Relaxed structures: Fm-3m SrF2(110) on I-42d AgAlS2(101)

3 cells of SrF2(110) on 2 of AgAlS2(101), with [001] along [010]; the film is strained by −1.1% and −4.0% in the plane and +2.4% along its normal. The learned potential PET-MAD placed the film on the substrate, for up to three pairs of terminations. DFT then relaxed up to 6 Å on each side of the interface, with the rest of the substrate held and the rest of the film rigid, and the same atoms of each slab alone.

The interface (16 Ag, 16 Al, 54 F, 32 S and 27 Sr atoms), relaxed in r2SCAN+rVV10:
145
Lattice="5.7075 0 0 0 11.7561 0 0 0 51.2" pbc="T T F"
S 2.004 2.576 6.677
S 4.857 8.454 6.677
Ag 0.199 1.154 7.154
Ag 3.052 7.032 7.154
Ag 0.299 3.887 7.936
Ag 3.152 9.765 7.936
S 4.156 0.287 8.483
S 1.302 6.165 8.483
Al 2.778 2.108 8.695
Al 5.631 7.986 8.695
S 4.008 3.885 9.422
S 1.154 9.763 9.422
Al 2.858 5.718 10.073
Al 0.005 11.596 10.073
S 1.434 1.535 10.459
S 4.288 7.413 10.459
Ag 5.686 3.453 11.296
Ag 2.833 9.331 11.296
S 1.679 5.259 11.931
S 4.532 11.137 11.931
Ag 2.854 1.197 12.555
Ag 0 7.075 12.555
S 4.281 3.135 13.399
S 1.427 9.013 13.399
Al 2.854 4.829 13.803
Al 0 10.707 13.803
S 1.175 0.767 14.426
S 4.029 6.645 14.426
Al 0 2.583 15.05
Al 2.854 8.461 15.05
S 1.427 4.276 15.454
S 4.281 10.154 15.454
Ag 2.854 0.336 16.297
Ag 0 6.214 16.297
S 4.532 2.152 16.921
S 1.679 8.03 16.921
Ag 2.854 3.968 17.545
Ag 0 9.846 17.545
S 1.427 0.028 18.389
S 4.281 5.906 18.389
Al 0 1.722 18.792
Al 2.854 7.6 18.792
S 1.175 3.538 19.416
S 4.029 9.416 19.416
Al 0 5.353 20.04
Al 2.854 11.232 20.04
S 1.411 7.059 20.448
S 4.289 1.16 20.459
Ag 2.806 3.075 21.34
Ag 0.016 9.02 21.335
S 4.547 4.871 21.902
S 1.661 10.871 21.904
Ag 2.66 6.413 22.594
Ag 5.531 0.822 22.676
S 4.052 8.531 23.186
S 1.41 2.699 23.418
Al 5.638 4.381 23.823
Al 2.853 10.402 23.777
Al 0.265 8.145 24.15
S 1.126 6.173 24.578
S 4.072 0.284 24.668
Al 2.946 2.206 25.027
S 1.283 9.734 25.211
S 4.226 3.956 25.463
F 2.051 1.986 26.502
Sr 0.838 4.07 27.764
Sr 0.858 11.709 27.785
F 2.324 5.914 27.915
F 5.248 6.022 27.856
Sr 1.014 7.907 27.94
F 5.21 9.797 27.865
F 5.314 1.985 27.968
F 2.333 9.895 28.046
F 2.369 3.801 29.724
F 2.368 0.248 29.752
Sr 3.824 5.926 29.822
F 5.338 0.017 29.931
F 5.337 4.014 29.905
Sr 3.842 9.855 29.88
Sr 3.967 2.017 29.978
F 2.39 7.882 29.96
F 5.305 7.892 29.958
Sr 1.041 0.053 31.977
F 2.517 2.021 31.994
F 5.3 2.018 31.997
Sr 1.037 3.982 31.97
F 2.489 5.899 31.954
F 5.26 5.915 31.981
Sr 1.008 7.885 31.996
F 2.484 9.879 31.969
F 5.271 9.865 31.999
F 2.421 0.054 34.064
F 5.349 0.055 34.064
Sr 3.886 2.014 34.065
F 2.421 3.972 34.064
F 5.349 3.974 34.064
Sr 3.886 5.933 34.065
F 2.421 7.891 34.064
F 5.349 7.892 34.064
Sr 3.886 9.851 34.065
Sr 1.032 0.054 36.155
F 2.495 2.014 36.154
F 5.275 2.013 36.154
Sr 1.032 3.973 36.155
F 2.495 5.933 36.154
F 5.275 5.932 36.154
Sr 1.032 7.892 36.155
F 2.495 9.852 36.154
F 5.275 9.85 36.154
F 2.421 0.054 38.244
F 5.349 0.055 38.244
Sr 3.886 2.014 38.245
F 2.421 3.972 38.244
F 5.349 3.974 38.244
Sr 3.886 5.933 38.245
F 2.421 7.891 38.244
F 5.349 7.892 38.244
Sr 3.886 9.851 38.245
Sr 1.032 0.055 40.313
F 2.503 2.013 40.344
F 5.272 2.013 40.345
Sr 1.032 3.973 40.313
F 2.503 5.931 40.344
F 5.272 5.931 40.345
Sr 1.032 7.892 40.313
F 5.272 9.85 40.345
F 2.503 9.85 40.344
F 2.419 0.052 42.397
F 5.35 0.052 42.398
F 2.419 3.97 42.397
F 5.35 3.97 42.398
F 2.419 7.889 42.397
F 5.35 7.889 42.398
Sr 3.885 2.011 42.482
Sr 3.885 5.93 42.482
Sr 3.885 9.848 42.482
Sr 1.032 0.05 44.367
Sr 1.032 3.969 44.367
Sr 1.032 7.887 44.367
F 2.423 2.01 44.507
F 5.352 2.009 44.509
F 2.423 5.928 44.507
F 5.352 5.928 44.509
F 2.423 9.847 44.507
F 5.352 9.846 44.509

The strained slab of Fm-3m SrF2(110) alone (54 F and 27 Sr atoms), relaxed in r2SCAN+rVV10:
81
Lattice="5.7075 0 0 0 11.7561 0 0 0 30.24" pbc="T T F"
F 2.42 2.004 6.765
F 5.35 2.004 6.766
F 2.42 5.923 6.765
F 5.35 5.923 6.765
F 2.421 9.841 6.765
F 5.348 9.841 6.766
Sr 1.03 0.044 6.91
Sr 1.031 3.963 6.909
Sr 1.031 7.882 6.909
Sr 3.884 2.006 8.789
Sr 3.883 5.925 8.789
Sr 3.883 9.844 8.79
F 2.42 0.047 8.877
F 5.348 0.047 8.877
F 2.42 3.965 8.876
F 5.349 3.966 8.876
F 2.419 7.884 8.876
F 5.348 7.885 8.876
F 2.499 2.008 10.933
F 5.269 2.007 10.931
F 2.499 5.926 10.932
F 5.269 5.926 10.932
F 2.499 9.845 10.932
F 5.269 9.845 10.932
Sr 1.031 0.049 10.963
Sr 1.03 3.967 10.963
Sr 1.03 7.886 10.963
F 2.419 0.049 13.03
F 5.347 0.05 13.03
Sr 3.884 2.009 13.031
F 2.419 3.967 13.03
F 5.347 3.969 13.03
Sr 3.884 5.928 13.031
F 2.419 7.886 13.03
F 5.347 7.887 13.03
Sr 3.884 9.846 13.031
Sr 1.03 0.05 15.121
F 2.493 2.009 15.12
F 5.273 2.008 15.121
Sr 1.03 3.968 15.121
F 2.493 5.928 15.12
F 5.273 5.927 15.121
Sr 1.03 7.887 15.121
F 2.493 9.847 15.12
F 5.273 9.845 15.121
F 2.419 0.049 17.211
F 5.347 0.05 17.21
Sr 3.884 2.009 17.211
F 2.419 3.967 17.211
F 5.347 3.969 17.21
Sr 3.884 5.928 17.211
F 2.419 7.886 17.211
F 5.347 7.887 17.21
Sr 3.884 9.846 17.211
Sr 1.03 0.05 19.28
F 2.501 2.008 19.311
F 5.27 2.008 19.311
Sr 1.03 3.968 19.28
F 2.501 5.926 19.311
F 5.27 5.926 19.311
Sr 1.03 7.887 19.28
F 2.501 9.845 19.311
F 5.27 9.845 19.311
F 2.417 0.047 21.363
F 5.348 0.047 21.365
Sr 3.883 2.006 21.448
F 2.417 3.966 21.363
F 5.348 3.966 21.365
Sr 3.883 5.925 21.448
F 2.417 7.884 21.363
F 5.348 7.884 21.365
Sr 3.883 9.844 21.448
Sr 1.03 0.045 23.333
Sr 1.03 3.964 23.333
Sr 1.03 7.882 23.333
F 2.421 2.005 23.473
F 5.35 2.004 23.475
F 2.421 5.923 23.473
F 5.35 5.923 23.475
F 2.421 9.842 23.473
F 5.35 9.841 23.475

The interface (16 Ag, 16 Al, 54 F, 32 S and 27 Sr atoms), relaxed in r2SCAN+rVV10:
145
Lattice="5.7075 0 0 0 11.7561 0 0 0 51.2" pbc="T T F"
S 4.214 0.353 6.749
S 1.361 6.231 6.749
S 4.085 3.973 7.55
S 1.231 9.851 7.55
Al 3.216 1.971 7.764
Al 0.363 7.849 7.764
Al 2.831 5.673 8.299
Al 5.684 11.551 8.299
S 1.316 1.601 8.82
S 4.169 7.479 8.82
Ag 5.572 3.585 9.56
Ag 2.718 9.463 9.56
S 1.691 5.254 10.228
S 4.545 11.132 10.228
Ag 2.859 1.194 10.808
Ag 0.005 7.072 10.808
S 4.281 3.135 11.698
S 1.427 9.013 11.698
Al 2.854 4.829 12.101
Al 0 10.707 12.101
S 1.175 0.767 12.725
S 4.029 6.645 12.725
Al 0 2.583 13.349
Al 2.854 8.461 13.349
S 1.427 4.276 13.753
S 4.281 10.154 13.753
Ag 2.854 0.336 14.596
Ag 0 6.214 14.596
S 4.532 2.152 15.22
S 1.679 8.03 15.22
Ag 2.854 3.968 15.844
Ag 0 9.846 15.844
S 1.427 0.028 16.687
S 4.281 5.906 16.687
Al 0 1.722 17.091
Al 2.854 7.6 17.091
S 1.175 3.538 17.715
S 4.029 9.416 17.715
Al 0 5.353 18.338
Al 2.854 11.232 18.338
S 4.281 1.169 18.742
S 1.427 7.047 18.742
Ag 2.854 3.107 19.586
Ag 0 8.985 19.586
S 4.532 4.923 20.21
S 1.679 10.801 20.21
Ag 5.665 0.814 20.867
Ag 2.846 6.725 20.852
S 1.371 2.816 21.577
S 4.306 8.67 21.693
Al 5.676 4.486 22.119
Al 2.844 10.329 22.076
S 3.908 0.462 22.676
S 1.188 6.299 22.738
Al 2.734 2.338 23.288
Al 5.683 8.105 23.417
S 1.377 9.9 23.743
S 4.29 3.895 23.796
Ag 0.176 0.388 24.096
Ag 3.151 6.168 24.271
S 1.662 1.983 25.19
Ag 3.149 9.268 25.281
S 4.843 7.589 25.373
Ag 4.134 1.938 25.839
F 2.635 9.808 27.579
F 5.431 1.952 27.701
F 2.606 5.882 27.679
Sr 1.242 0.022 27.835
Sr 1.234 3.93 27.824
Sr 1.137 7.811 27.792
F 5.539 9.872 27.782
F 5.535 5.814 27.869
F 2.659 1.975 27.968
F 5.548 0.041 29.837
F 5.537 3.887 29.846
Sr 4.044 5.889 29.757
F 2.577 7.874 29.784
F 5.515 7.853 29.83
Sr 4.076 9.804 29.753
F 2.606 11.724 29.843
Sr 4.071 1.971 29.896
F 2.594 3.949 29.863
F 2.667 1.968 31.925
F 5.468 1.966 31.948
Sr 1.206 3.948 31.93
F 2.672 5.907 31.904
F 5.439 5.893 31.893
Sr 1.206 7.852 31.909
F 2.684 9.799 31.899
F 5.442 9.814 31.888
Sr 1.214 11.752 31.934
F 2.598 0.013 33.997
F 5.526 0.014 33.997
Sr 4.062 1.973 33.997
F 2.598 3.931 33.997
F 5.526 3.933 33.997
Sr 4.062 5.892 33.997
F 2.598 7.85 33.997
F 5.526 7.851 33.997
Sr 4.062 9.81 33.997
Sr 1.208 0.013 36.087
F 2.672 1.973 36.087
F 5.452 1.972 36.087
Sr 1.208 3.932 36.087
F 2.672 5.892 36.087
F 5.452 5.891 36.087
Sr 1.208 7.851 36.087
F 2.672 9.811 36.087
F 5.452 9.809 36.087
F 2.598 0.013 38.177
F 5.526 0.014 38.177
Sr 4.062 1.973 38.178
F 2.598 3.931 38.177
F 5.526 3.933 38.177
Sr 4.062 5.892 38.178
F 2.598 7.85 38.177
F 5.526 7.851 38.177
Sr 4.062 9.81 38.178
Sr 1.209 0.014 40.246
Sr 1.209 3.932 40.246
Sr 1.209 7.851 40.246
F 2.679 1.972 40.277
F 5.448 1.972 40.278
F 2.679 5.891 40.277
F 5.448 5.89 40.278
F 2.679 9.809 40.277
F 5.448 9.809 40.278
F 2.596 0.011 42.33
F 5.527 0.011 42.331
F 2.596 3.929 42.33
F 5.527 3.929 42.331
F 2.596 7.848 42.33
F 5.527 7.848 42.331
Sr 4.062 1.97 42.415
Sr 4.062 5.889 42.415
Sr 4.062 9.807 42.415
Sr 1.209 0.009 44.3
Sr 1.209 3.928 44.3
Sr 1.209 7.846 44.3
F 2.6 1.969 44.44
F 5.529 1.968 44.442
F 2.6 5.887 44.44
F 5.529 5.887 44.442
F 2.6 9.806 44.44
F 5.529 9.805 44.442
